Relaxed point defects in GaFe3 (Fm-3m)

Each is one defect in a periodic cell, named by the atoms that it adds and removes. Nearby atoms may have rearranged, and its site needn't be the most stable one. Unless it was free, the lattice is the bulk crystal's, which may come from another functional.

One Fe vacancy (Fe47Ga16, net moment 121.8 μB), relaxed in r2SCAN:
63
Lattice="-5.7943 5.7943 -5.7943 5.7943 5.7943 -5.7943 5.7943 -5.7943 -5.7943" pbc="T T T"
Fe 4.418 4.418 -16.001
Ga 5.762 2.899 -14.454
Ga 2.899 5.762 -14.454
Fe 5.785 5.785 -14.476
Fe 4.274 1.515 -12.965
Fe 1.515 4.274 -12.965
Fe 4.268 4.268 -12.959
Fe 5.856 2.912 -11.603
Ga 5.762 5.762 -11.59
Fe 2.912 5.856 -11.603
Ga 0.23 0.23 -11.358
Ga 2.667 2.667 -11.358
Fe 4.274 4.274 -10.207
Fe 4.274 -1.377 -10.073
Fe 4.438 1.449 -10.14
Fe 7.243 1.449 -10.14
Fe 10.048 1.449 -10.14
Fe -1.377 4.274 -10.073
Fe 1.449 4.438 -10.14
Fe 1.449 7.243 -10.14
Fe 1.449 10.048 -10.14
Ga 2.667 0.23 -8.922
Ga 0.23 2.667 -8.922
Fe 5.779 5.779 -8.753
Ga 5.762 -2.865 -8.69
Fe 5.856 -0.015 -8.677
Fe 2.907 2.907 -8.682
Ga 5.792 2.929 -8.659
Fe 8.63 2.912 -8.677
Ga -2.865 5.762 -8.69
Ga 2.929 5.792 -8.659
Fe -0.015 5.856 -8.677
Fe 2.912 8.63 -8.677
Fe 1.515 -1.377 -7.315
Fe 4.268 -1.371 -7.321
Fe 4.274 1.382 -7.315
Fe -1.377 1.515 -7.315
Fe -1.371 4.268 -7.321
Fe 1.382 4.274 -7.315
Fe 4.418 -4.412 -7.171
Fe 1.449 1.449 -7.151
Fe 7.243 1.449 -7.243
Fe -4.412 4.418 -7.171
Fe 4.423 4.423 -7.165
Fe 1.449 7.243 -7.243
Ga 2.899 -2.865 -5.826
Fe 5.785 -2.888 -5.804
Ga 5.762 -0.002 -5.826
Fe 5.779 2.836 -5.809
Ga -2.865 2.899 -5.826
Ga 2.929 2.929 -5.796
Fe -2.888 5.785 -5.804
Ga -0.002 5.762 -5.826
Fe 2.836 5.779 -5.809
Fe 2.912 -0.015 -5.733
Fe -0.015 2.912 -5.733
Fe 1.449 -1.449 -4.346
Fe -1.449 1.449 -4.346
Fe 1.449 1.449 -4.346
Fe 4.346 1.449 -4.346
Fe 1.449 4.346 -4.346
Fe 2.912 2.912 -2.959
Fe 1.449 1.449 -1.541
